Relaxed structures from a DFT study of Se at the Σ5 (210)[001] symmetric tilt grain boundary in fcc Cu

They can include metastable forms and reference structures, such as a clean host or a free molecule. Learned potentials proposed many of the starting structures, and made any amorphous part.

A periodic cell (Cu107Se), relaxed in r2SCAN:
108
Lattice="10.727 0 0 0 10.727 0 0 0 10.727" pbc="T T T"
Cu 3.548 0.003 0
Se 7.151 0 0
Cu 1.785 1.796 0.001
Cu 5.319 1.834 0.003
Cu 8.984 1.832 -0.001
Cu 0.01 3.588 0.001
Cu 3.563 3.587 0
Cu 7.154 3.603 0.002
Cu 1.787 5.363 0
Cu 5.355 5.362 0.001
Cu 8.946 5.364 -0.001
Cu 0.011 7.139 0
Cu 3.564 7.139 -0.001
Cu 1.79 8.931 -0.001
Cu 5.317 8.894 0.001
Cu 0.026 10.724 0
Cu 5.316 0.001 1.838
Cu 0.006 1.792 1.795
Cu 3.565 1.796 1.796
Cu 7.152 1.831 1.838
Cu 1.784 3.58 1.793
Cu 5.358 3.585 1.796
Cu 8.946 3.586 1.796
Cu 0.003 5.365 1.792
Cu 3.572 5.362 1.793
Cu 7.151 5.365 1.796
Cu 1.789 7.146 1.793
Cu 5.356 7.142 1.795
Cu 8.944 7.143 1.794
Cu 0.01 8.931 1.793
Cu 3.567 8.933 1.796
Cu 7.149 8.894 1.836
Cu 1.787 10.726 1.796
Cu 8.984 10.723 1.835
Cu 0.011 -0.001 3.588
Cu 3.563 0 3.59
Cu 1.786 1.794 3.581
Cu 5.357 1.795 3.586
Cu 8.945 1.793 3.587
Cu 0.002 3.582 3.58
Cu 3.569 3.581 3.58
Cu 7.152 3.587 3.588
Cu 1.787 5.364 3.578
Cu 5.358 5.365 3.58
Cu 8.943 5.365 3.581
Cu 0.004 7.147 3.58
Cu 3.57 7.145 3.581
Cu 7.152 7.14 3.588
Cu 1.788 8.932 3.581
Cu 5.356 8.93 3.588
Cu 8.944 8.931 3.587
Cu 7.151 10.724 3.605
Cu 1.787 0 5.364
Cu 5.357 0 5.364
Cu 8.945 -0.001 5.364
Cu 0.004 1.794 5.363
Cu 3.571 1.794 5.363
Cu 7.153 1.795 5.363
Cu 1.788 3.58 5.364
Cu 5.357 3.581 5.363
Cu 8.944 3.58 5.362
Cu 0.003 5.364 5.364
Cu 3.572 5.363 5.363
Cu 7.151 5.363 5.364
Cu 1.787 7.147 5.364
Cu 5.357 7.147 5.365
Cu 8.944 7.146 5.364
Cu 0.004 8.932 5.364
Cu 3.571 8.933 5.364
Cu 7.149 8.931 5.364
Cu 0.011 -0.001 7.137
Cu 3.564 0 7.139
Cu 7.15 0.002 7.122
Cu 1.787 1.794 7.146
Cu 5.357 1.795 7.14
Cu 8.946 1.796 7.139
Cu 0.004 3.582 7.146
Cu 3.571 3.579 7.147
Cu 7.15 3.587 7.139
Cu 1.788 5.363 7.149
Cu 5.358 5.361 7.147
Cu 8.943 5.362 7.147
Cu 0.006 7.145 7.147
Cu 3.572 7.144 7.148
Cu 7.149 7.139 7.139
Cu 1.789 8.932 7.146
Cu 5.357 8.934 7.141
Cu 8.944 8.932 7.141
Cu 1.788 0.001 8.931
Cu 5.318 0.003 8.892
Cu 8.985 -0.001 8.889
Cu 0.008 1.794 8.931
Cu 3.564 1.796 8.934
Cu 7.153 1.832 8.891
Cu 1.786 3.581 8.934
Cu 5.358 3.584 8.934
Cu 8.945 3.584 8.932
Cu 0.002 5.365 8.934
Cu 3.571 5.362 8.935
Cu 7.151 5.361 8.931
Cu 1.79 7.147 8.934
Cu 5.356 7.14 8.931
Cu 8.943 7.141 8.932
Cu 0.01 8.93 8.931
Cu 3.568 8.934 8.932
Cu 7.149 8.895 8.889
Cu 7.148 7.124 10.725
Cu 8.983 8.893 10.724

A periodic cell (Cu108Se), relaxed in r2SCAN:
109
Lattice="10.727 0 0 0 10.727 0 0 0 10.727" pbc="T T T"
Cu 0.002 10.699 0
Cu 3.572 10.696 -0.001
Cu 5.416 0.006 1.786
Cu 8.885 0.009 1.786
Se 1.781 1.102 1.793
Cu 7.148 1.822 1.787
Cu 3.871 1.956 1.782
Cu 10.426 1.96 1.787
Cu 1.789 3.669 1.787
Cu 5.438 3.676 1.788
Cu 8.857 3.675 1.788
Cu 3.583 5.396 1.785
Cu 7.149 5.376 1.787
Cu 10.717 5.393 1.788
Cu 5.444 7.083 1.786
Cu 8.857 7.083 1.786
Cu 1.785 7.215 1.785
Cu 3.851 8.803 1.783
Cu 10.45 8.804 1.786
Cu 7.152 8.929 1.786
Cu 1.788 9.679 1.783
Cu 7.15 0.012 3.59
Cu 5.404 1.804 3.622
Cu 8.891 1.807 3.623
Cu 3.611 3.64 3.611
Cu 7.146 3.604 3.606
Cu 10.689 3.638 3.613
Cu 1.786 5.394 3.584
Cu 5.381 5.39 3.603
Cu 8.917 5.388 3.604
Cu 3.603 7.144 3.604
Cu 10.696 7.144 3.605
Cu 7.151 7.163 3.605
Cu 5.406 8.946 3.614
Cu 8.897 8.947 3.618
Cu 0.003 10.699 3.574
Cu 3.571 10.695 3.572
Cu 1.787 1.96 3.877
Cu 1.783 8.806 3.85
Cu 1.786 0.007 5.418
Cu 5.367 0.012 5.367
Cu 8.934 0.014 5.368
Cu 3.622 1.806 5.408
Cu 7.148 1.801 5.386
Cu 10.679 1.807 5.41
Cu 5.379 3.599 5.38
Cu 8.918 3.599 5.381
Cu 1.789 3.676 5.443
Cu 3.603 5.389 5.383
Cu 7.148 5.381 5.38
Cu 10.696 5.388 5.383
Cu 1.787 7.085 5.444
Cu 5.38 7.166 5.381
Cu 8.919 7.164 5.382
Cu 3.614 8.946 5.406
Cu 10.684 8.946 5.408
Cu 7.15 8.957 5.386
Cu 7.151 0.016 7.15
Cu 1.788 1.822 7.148
Cu 3.606 3.605 7.149
Cu 7.149 3.592 7.149
Cu 1.786 5.375 7.15
Cu 5.38 5.382 7.149
Cu 8.919 5.38 7.149
Cu 7.151 7.165 7.15
Cu 5.386 8.958 7.15
Cu 3.587 0.013 7.15
Cu 10.712 0.014 7.152
Cu 5.384 1.801 7.15
Cu 8.917 1.802 7.15
Cu 10.695 3.604 7.15
Cu 3.605 7.163 7.15
Cu 10.695 7.162 7.151
Cu 1.786 8.93 7.152
Cu 8.915 8.957 7.151
Cu 1.786 0.011 8.884
Cu 5.367 0.014 8.931
Cu 8.935 0.014 8.933
Cu 3.62 1.807 8.892
Cu 7.15 1.802 8.915
Cu 10.68 1.807 8.894
Cu 5.38 3.599 8.918
Cu 8.919 3.599 8.918
Cu 1.789 3.672 8.858
Cu 3.603 5.388 8.915
Cu 7.15 5.38 8.918
Cu 10.698 5.386 8.917
Cu 1.786 7.083 8.855
Cu 5.383 7.165 8.918
Cu 8.92 7.162 8.918
Cu 3.617 8.947 8.894
Cu 10.683 8.946 8.893
Cu 7.152 8.958 8.914
Cu 1.789 1.958 10.433
Cu 1.784 8.805 10.445
Cu 7.152 0.014 10.709
Cu 5.407 1.806 10.676
Cu 8.893 1.808 10.677
Cu 3.611 3.638 10.687
Cu 7.148 3.604 10.694
Cu 10.691 3.638 10.689
Cu 1.787 5.393 10.716
Cu 5.381 5.389 10.695
Cu 8.918 5.386 10.698
Cu 3.603 7.143 10.693
Cu 10.695 7.141 10.694
Cu 7.152 7.162 10.694
Cu 5.408 8.945 10.683
Cu 8.897 8.946 10.683

A periodic cell (Cu179Se), relaxed in r2SCAN with the first 30 atoms held:
180
Lattice="10.727 0 0 3.5757 7.9954 0 0 0 24.6857" pbc="T T T"
Cu 2.682 3.903 0
Cu 6.257 3.903 0
Cu 9.833 3.903 0
Cu 4.47 7.901 0
Cu 8.045 7.901 0
Cu 11.621 7.901 0
Cu 4.47 2.358 1.133
Cu 8.045 2.358 1.133
Cu 11.621 2.358 1.133
Cu 6.257 6.355 1.133
Cu 9.833 6.355 1.133
Cu 13.409 6.355 1.133
Cu 2.682 0.771 1.672
Cu 6.257 0.771 1.672
Cu 9.833 0.771 1.672
Cu 4.47 4.769 1.672
Cu 8.045 4.769 1.672
Cu 11.621 4.769 1.672
Cu 2.682 0.771 23.013
Cu 6.257 0.771 23.013
Cu 9.833 0.771 23.013
Cu 4.47 4.769 23.013
Cu 8.045 4.769 23.013
Cu 11.621 4.769 23.013
Cu 4.47 2.358 23.553
Cu 8.045 2.358 23.553
Cu 11.621 2.358 23.553
Cu 6.257 6.355 23.553
Cu 9.833 6.355 23.553
Cu 13.409 6.355 23.553
Cu 2.682 3.204 2.557
Cu 6.259 3.205 2.556
Cu 9.832 3.206 2.558
Cu 4.469 7.203 2.557
Cu 8.045 7.201 2.557
Cu 11.622 7.202 2.557
Cu 0.892 1.565 3.398
Cu 4.47 1.564 3.395
Cu 8.044 1.564 3.396
Cu 2.681 5.563 3.398
Cu 6.258 5.563 3.398
Cu 9.833 5.562 3.398
Cu 4.47 3.98 4.147
Cu 8.043 3.979 4.148
Cu 6.256 7.977 4.148
Cu 9.834 7.976 4.147
Cu 11.621 3.979 4.152
Cu 13.407 7.977 4.15
Cu 2.684 2.379 4.956
Cu 6.256 2.38 4.955
Cu 9.83 2.38 4.957
Cu 4.469 6.378 4.958
Cu 8.047 6.379 4.958
Cu 11.617 6.376 4.96
Cu 0.891 0.772 5.766
Cu 4.471 0.772 5.765
Cu 8.044 0.772 5.768
Cu 2.683 4.772 5.769
Cu 6.257 4.77 5.769
Cu 9.829 4.771 5.769
Cu 4.471 3.172 6.543
Cu 8.042 3.172 6.544
Cu 11.621 3.174 6.541
Cu 6.259 7.168 6.542
Cu 13.405 7.166 6.544
Cu 9.832 7.172 6.55
Cu 2.684 1.57 7.355
Cu 6.257 1.57 7.353
Cu 9.827 1.564 7.357
Cu 4.472 5.56 7.357
Cu 8.042 5.567 7.355
Cu 11.618 5.564 7.356
Cu 4.472 7.952 8.144
Cu 2.687 3.974 8.171
Cu 6.258 3.969 8.165
Cu 9.823 3.969 8.163
Cu 8.039 7.969 8.162
Cu 11.62 7.962 8.169
Cu 4.478 2.392 8.93
Cu 8.039 2.383 8.93
Cu 11.616 2.408 8.883
Cu 6.26 6.38 8.928
Cu 9.823 6.38 8.922
Cu 13.412 6.383 8.924
Cu 6.254 0.747 9.749
Cu 2.717 0.746 9.755
Cu 9.795 0.732 9.763
Cu 8.046 4.747 9.758
Cu 4.476 4.757 9.774
Cu 11.611 4.78 9.755
Cu 6.262 3.202 10.639
Cu 8.056 7.19 10.629
Cu 11.594 7.18 10.649
Cu 2.719 3.222 10.654
Cu 9.789 3.212 10.655
Cu 4.481 7.143 10.652
Se 0.894 1.59 11.216
Cu 4.516 1.601 11.217
Cu 7.993 1.588 11.218
Cu 2.675 5.607 11.209
Cu 6.281 5.595 11.213
Cu 9.812 5.601 11.212
Cu 6.242 0.02 12.361
Cu 4.481 4.039 12.352
Cu 8.036 4.021 12.354
Cu 11.614 4.206 12.388
Cu 6.382 7.921 12.399
Cu 13.294 7.924 12.401
Cu 0.894 1.584 13.507
Cu 4.466 1.588 13.489
Cu 8.04 1.577 13.49
Cu 2.703 5.589 13.49
Cu 6.265 5.574 13.488
Cu 9.8 5.581 13.489
Cu 2.691 3.191 14.047
Cu 6.256 3.17 14.036
Cu 9.818 3.183 14.05
Cu 4.481 7.164 14.063
Cu 8.055 7.171 14.083
Cu 11.594 7.157 14.065
Cu 2.687 0.746 14.93
Cu 6.254 0.747 14.934
Cu 9.824 0.736 14.924
Cu 4.479 4.739 14.93
Cu 8.035 4.735 14.935
Cu 11.616 4.739 14.922
Cu 4.47 2.38 15.765
Cu 8.04 2.376 15.764
Cu 11.619 2.381 15.754
Cu 6.26 6.377 15.77
Cu 9.828 6.376 15.769
Cu 13.407 6.375 15.766
Cu 2.682 3.962 16.517
Cu 6.255 3.959 16.522
Cu 9.83 3.96 16.522
Cu 4.469 7.962 16.52
Cu 8.045 7.962 16.534
Cu 11.618 7.958 16.526
Cu 2.681 1.568 17.33
Cu 6.256 1.565 17.333
Cu 9.831 1.565 17.327
Cu 4.469 5.563 17.328
Cu 8.046 5.561 17.333
Cu 11.619 5.56 17.325
Cu 4.469 3.171 18.142
Cu 8.044 3.17 18.141
Cu 11.62 3.17 18.134
Cu 6.255 7.171 18.142
Cu 9.833 7.167 18.147
Cu 13.408 7.169 18.138
Cu 0.893 0.773 18.914
Cu 4.47 0.772 18.92
Cu 8.044 0.771 18.918
Cu 2.68 4.768 18.913
Cu 6.257 4.769 18.915
Cu 9.833 4.768 18.916
Cu 2.68 2.378 19.728
Cu 6.257 2.378 19.73
Cu 9.833 2.378 19.727
Cu 4.469 6.376 19.727
Cu 8.043 6.376 19.729
Cu 11.622 6.374 19.726
Cu 4.468 3.978 20.536
Cu 8.046 3.977 20.538
Cu 11.621 3.976 20.534
Cu 6.256 7.977 20.536
Cu 9.833 7.975 20.541
Cu 13.408 7.975 20.535
Cu 0.894 1.562 21.288
Cu 4.469 1.563 21.289
Cu 8.046 1.561 21.289
Cu 2.682 5.558 21.288
Cu 6.257 5.559 21.287
Cu 9.834 5.56 21.286
Cu 2.681 3.203 22.129
Cu 6.257 3.203 22.128
Cu 9.834 3.203 22.128
Cu 4.469 7.201 22.128
Cu 8.044 7.2 22.129
Cu 11.622 7.199 22.128

A periodic cell (Cu179Se), relaxed in r2SCAN with the first 30 atoms held:
180
Lattice="10.727 0 0 3.5757 7.9954 0 0 0 24.6857" pbc="T T T"
Cu 2.682 3.903 0
Cu 6.257 3.903 0
Cu 9.833 3.903 0
Cu 4.47 7.901 0
Cu 8.045 7.901 0
Cu 11.621 7.901 0
Cu 4.47 2.358 1.133
Cu 8.045 2.358 1.133
Cu 11.621 2.358 1.133
Cu 6.257 6.355 1.133
Cu 9.833 6.355 1.133
Cu 13.409 6.355 1.133
Cu 2.682 0.771 1.672
Cu 6.257 0.771 1.672
Cu 9.833 0.771 1.672
Cu 4.47 4.769 1.672
Cu 8.045 4.769 1.672
Cu 11.621 4.769 1.672
Cu 2.682 0.771 23.013
Cu 6.257 0.771 23.013
Cu 9.833 0.771 23.013
Cu 4.47 4.769 23.013
Cu 8.045 4.769 23.013
Cu 11.621 4.769 23.013
Cu 4.47 2.358 23.553
Cu 8.045 2.358 23.553
Cu 11.621 2.358 23.553
Cu 6.257 6.355 23.553
Cu 9.833 6.355 23.553
Cu 13.409 6.355 23.553
Cu 2.682 3.204 2.554
Cu 6.258 3.203 2.555
Cu 9.832 3.205 2.555
Cu 4.47 7.2 2.559
Cu 8.045 7.2 2.558
Cu 11.621 7.2 2.556
Cu 0.891 1.564 3.396
Cu 4.47 1.563 3.395
Cu 8.045 1.563 3.395
Cu 2.683 5.56 3.398
Cu 6.257 5.56 3.398
Cu 9.831 5.56 3.398
Cu 4.47 3.978 4.147
Cu 8.044 3.978 4.148
Cu 11.619 3.976 4.144
Cu 6.256 7.975 4.148
Cu 9.833 7.974 4.145
Cu 13.406 7.974 4.145
Cu 2.682 2.379 4.951
Cu 6.258 2.38 4.953
Cu 9.828 2.378 4.953
Cu 4.468 6.374 4.959
Cu 8.043 6.376 4.958
Cu 11.621 6.374 4.957
Cu 0.888 0.77 5.762
Cu 4.473 0.771 5.763
Cu 8.043 0.771 5.764
Cu 2.677 4.766 5.768
Cu 6.258 4.769 5.771
Cu 9.832 4.767 5.769
Cu 4.473 3.172 6.542
Cu 8.043 3.171 6.544
Cu 11.616 3.168 6.54
Cu 6.255 7.167 6.542
Cu 9.835 7.165 6.541
Cu 13.404 7.164 6.54
Cu 2.679 1.57 7.333
Cu 9.826 1.565 7.349
Cu 6.262 1.567 7.351
Cu 4.465 5.557 7.355
Cu 8.047 5.559 7.358
Cu 11.618 5.556 7.358
Cu 4.457 7.96 8.148
Cu 2.677 3.956 8.162
Cu 6.259 3.961 8.17
Cu 9.83 3.959 8.167
Cu 8.054 7.963 8.15
Cu 11.62 7.96 8.158
Cu 4.474 2.38 8.916
Cu 8.045 2.38 8.924
Cu 11.609 2.38 8.916
Cu 6.257 6.372 8.912
Cu 9.841 6.372 8.919
Cu 13.395 6.368 8.919
Cu 2.676 0.775 9.684
Cu 6.272 0.749 9.759
Cu 9.818 0.747 9.754
Cu 4.461 4.733 9.759
Cu 8.05 4.731 9.768
Cu 11.616 4.736 9.764
Cu 2.675 3.189 10.629
Cu 4.423 7.165 10.565
Cu 8.084 7.165 10.569
Cu 11.62 7.172 10.639
Cu 6.261 3.17 10.659
Cu 9.829 3.183 10.659
Cu 0.862 1.602 11.193
Cu 4.49 1.603 11.19
Cu 8.051 1.59 11.205
Cu 6.249 5.541 11.19
Cu 2.674 5.584 11.207
Cu 9.839 5.588 11.206
Cu 6.3 0.031 12.342
Cu 9.791 0.022 12.341
Cu 4.451 4.007 12.343
Cu 8.052 4.033 12.342
Cu 11.627 4.019 12.341
Se 6.259 7.934 12.34
Cu 0.864 1.606 13.496
Cu 4.49 1.608 13.495
Cu 8.052 1.592 13.478
Cu 6.255 5.547 13.497
Cu 2.676 5.584 13.479
Cu 9.838 5.592 13.477
Cu 6.263 3.174 14.024
Cu 9.83 3.186 14.025
Cu 11.622 7.173 14.043
Cu 2.675 3.19 14.056
Cu 4.424 7.168 14.117
Cu 8.086 7.172 14.117
Cu 9.817 0.75 14.93
Cu 6.273 0.752 14.922
Cu 4.463 4.736 14.925
Cu 8.053 4.733 14.919
Cu 11.615 4.739 14.921
Cu 2.678 0.779 15.003
Cu 4.477 2.384 15.769
Cu 8.045 2.383 15.759
Cu 11.609 2.383 15.771
Cu 6.258 6.377 15.775
Cu 9.841 6.376 15.764
Cu 13.395 6.371 15.767
Cu 2.678 3.958 16.523
Cu 6.261 3.964 16.513
Cu 9.829 3.961 16.518
Cu 4.456 7.963 16.537
Cu 8.056 7.966 16.535
Cu 11.618 7.961 16.525
Cu 6.263 1.569 17.334
Cu 9.824 1.567 17.336
Cu 4.465 5.559 17.328
Cu 8.05 5.562 17.328
Cu 11.618 5.557 17.327
Cu 2.681 1.574 17.352
Cu 4.474 3.174 18.143
Cu 8.044 3.174 18.14
Cu 11.614 3.17 18.147
Cu 6.258 7.171 18.143
Cu 9.836 7.168 18.145
Cu 13.403 7.166 18.145
Cu 0.889 0.771 18.923
Cu 4.474 0.774 18.921
Cu 8.043 0.772 18.921
Cu 2.678 4.766 18.918
Cu 6.259 4.771 18.911
Cu 9.834 4.768 18.917
Cu 2.682 2.379 19.732
Cu 6.259 2.381 19.732
Cu 9.829 2.378 19.733
Cu 4.468 6.375 19.726
Cu 8.045 6.378 19.728
Cu 11.62 6.373 19.729
Cu 4.469 3.978 20.538
Cu 8.046 3.981 20.537
Cu 11.619 3.977 20.543
Cu 6.257 7.978 20.537
Cu 9.834 7.976 20.541
Cu 13.407 7.974 20.54
Cu 0.894 1.563 21.29
Cu 4.471 1.562 21.29
Cu 8.044 1.562 21.291
Cu 2.682 5.559 21.289
Cu 6.258 5.561 21.286
Cu 9.832 5.56 21.288
Cu 2.683 3.202 22.13
Cu 6.258 3.205 22.129
Cu 9.832 3.203 22.131
Cu 4.47 7.201 22.127
Cu 8.044 7.201 22.129
Cu 11.621 7.199 22.129

A periodic cell (Cu179Se), relaxed in r2SCAN with the first 30 atoms held:
180
Lattice="10.727 0 0 3.5757 7.9954 0 0 0 24.6857" pbc="T T T"
Cu 2.682 3.903 0
Cu 6.257 3.903 0
Cu 9.833 3.903 0
Cu 4.47 7.901 0
Cu 8.045 7.901 0
Cu 11.621 7.901 0
Cu 4.47 2.358 1.133
Cu 8.045 2.358 1.133
Cu 11.621 2.358 1.133
Cu 6.257 6.355 1.133
Cu 9.833 6.355 1.133
Cu 13.409 6.355 1.133
Cu 2.682 0.771 1.672
Cu 6.257 0.771 1.672
Cu 9.833 0.771 1.672
Cu 4.47 4.769 1.672
Cu 8.045 4.769 1.672
Cu 11.621 4.769 1.672
Cu 2.682 0.771 23.013
Cu 6.257 0.771 23.013
Cu 9.833 0.771 23.013
Cu 4.47 4.769 23.013
Cu 8.045 4.769 23.013
Cu 11.621 4.769 23.013
Cu 4.47 2.358 23.553
Cu 8.045 2.358 23.553
Cu 11.621 2.358 23.553
Cu 6.257 6.355 23.553
Cu 9.833 6.355 23.553
Cu 13.409 6.355 23.553
Cu 2.681 3.201 2.556
Cu 6.258 3.201 2.557
Cu 9.833 3.201 2.557
Cu 4.47 7.199 2.556
Cu 8.044 7.197 2.554
Cu 11.622 7.2 2.556
Cu 0.893 1.561 3.397
Cu 4.47 1.561 3.398
Cu 8.044 1.56 3.398
Cu 2.681 5.558 3.396
Cu 6.256 5.556 3.397
Cu 9.833 5.558 3.397
Cu 4.468 3.972 4.145
Cu 8.043 3.973 4.15
Cu 11.621 3.972 4.149
Cu 6.257 7.969 4.142
Cu 9.831 7.97 4.142
Cu 13.409 7.972 4.148
Cu 2.682 2.372 4.957
Cu 6.256 2.371 4.958
Cu 9.831 2.37 4.955
Cu 4.469 6.37 4.955
Cu 8.043 6.369 4.957
Cu 11.622 6.371 4.956
Cu 0.894 0.761 5.766
Cu 4.468 0.76 5.764
Cu 8.043 0.761 5.767
Cu 2.683 4.763 5.766
Cu 6.253 4.761 5.766
Cu 9.832 4.764 5.763
Cu 4.469 3.165 6.544
Cu 8.042 3.162 6.545
Cu 11.621 3.165 6.544
Cu 6.255 7.158 6.545
Cu 9.83 7.161 6.538
Cu 13.409 7.158 6.544
Cu 6.242 1.547 7.349
Cu 2.691 1.553 7.344
Cu 9.833 1.551 7.353
Cu 4.471 5.558 7.355
Cu 8.041 5.556 7.352
Cu 11.618 5.558 7.355
Cu 9.829 3.954 8.143
Cu 2.687 3.957 8.166
Cu 6.251 3.958 8.166
Cu 4.474 7.953 8.168
Cu 8.037 7.954 8.166
Cu 11.619 7.954 8.168
Cu 4.469 2.373 8.926
Cu 8 2.354 8.893
Cu 11.658 2.362 8.893
Cu 6.255 6.374 8.928
Cu 9.824 6.386 8.908
Cu 13.414 6.363 8.922
Cu 9.84 0.7 9.746
Cu 8.023 4.761 9.744
Cu 11.634 4.771 9.745
Cu 2.683 0.748 9.759
Cu 6.243 0.732 9.775
Cu 4.473 4.748 9.764
Cu 2.703 3.189 10.644
Cu 6.231 3.178 10.648
Cu 4.477 7.175 10.654
Cu 8.009 7.193 10.652
Cu 11.644 7.185 10.65
Se 9.838 3.256 10.952
Cu 0.925 1.565 11.203
Cu 4.457 1.592 11.214
Cu 8.02 1.565 11.2
Cu 2.694 5.593 11.213
Cu 6.25 5.586 11.214
Cu 9.822 5.718 11.224
Cu 2.667 0.052 12.35
Cu 6.258 0.051 12.349
Cu 4.47 4.034 12.348
Cu 9.845 0.001 12.359
Cu 7.952 4.096 12.432
Cu 11.715 4.096 12.433
Cu 0.91 1.607 13.493
Cu 4.469 1.595 13.483
Cu 8.028 1.598 13.489
Cu 2.707 5.602 13.492
Cu 6.23 5.61 13.487
Cu 9.833 5.614 13.508
Cu 4.47 7.201 14.046
Cu 8.034 7.183 14.017
Cu 11.628 7.187 14.027
Cu 2.701 3.188 14.056
Cu 6.238 3.189 14.053
Cu 9.83 3.194 14.091
Cu 6.249 0.746 14.921
Cu 2.689 0.751 14.924
Cu 9.831 0.757 14.912
Cu 4.47 4.762 14.939
Cu 8.031 4.767 14.932
Cu 11.632 4.766 14.933
Cu 4.469 2.393 15.761
Cu 8.037 2.397 15.758
Cu 11.626 2.398 15.761
Cu 6.253 6.396 15.766
Cu 9.832 6.395 15.771
Cu 13.412 6.398 15.767
Cu 2.685 3.977 16.527
Cu 6.252 3.977 16.526
Cu 9.833 3.984 16.522
Cu 4.469 7.979 16.518
Cu 8.045 7.969 16.516
Cu 11.621 7.973 16.51
Cu 2.684 1.576 17.324
Cu 6.256 1.575 17.322
Cu 9.832 1.579 17.32
Cu 4.469 5.579 17.335
Cu 8.041 5.577 17.329
Cu 11.623 5.579 17.331
Cu 4.47 3.181 18.143
Cu 8.046 3.183 18.137
Cu 11.62 3.183 18.138
Cu 6.256 7.181 18.144
Cu 9.834 7.18 18.143
Cu 13.409 7.183 18.14
Cu 0.894 0.782 18.913
Cu 4.47 0.779 18.911
Cu 8.044 0.78 18.91
Cu 2.682 4.78 18.917
Cu 6.257 4.778 18.918
Cu 9.832 4.78 18.914
Cu 2.68 2.386 19.725
Cu 6.258 2.384 19.725
Cu 9.832 2.386 19.725
Cu 4.469 6.386 19.73
Cu 8.044 6.383 19.729
Cu 11.621 6.384 19.728
Cu 4.469 3.984 20.537
Cu 8.046 3.983 20.535
Cu 11.621 3.985 20.535
Cu 6.258 7.984 20.537
Cu 9.832 7.982 20.538
Cu 13.409 7.983 20.536
Cu 0.894 1.567 21.287
Cu 4.47 1.567 21.285
Cu 8.046 1.565 21.286
Cu 2.682 5.565 21.288
Cu 6.258 5.564 21.288
Cu 9.834 5.564 21.287
Cu 2.682 3.206 22.127
Cu 6.258 3.206 22.127
Cu 9.833 3.206 22.128
Cu 4.47 7.205 22.129
Cu 8.045 7.204 22.129
Cu 11.621 7.203 22.128
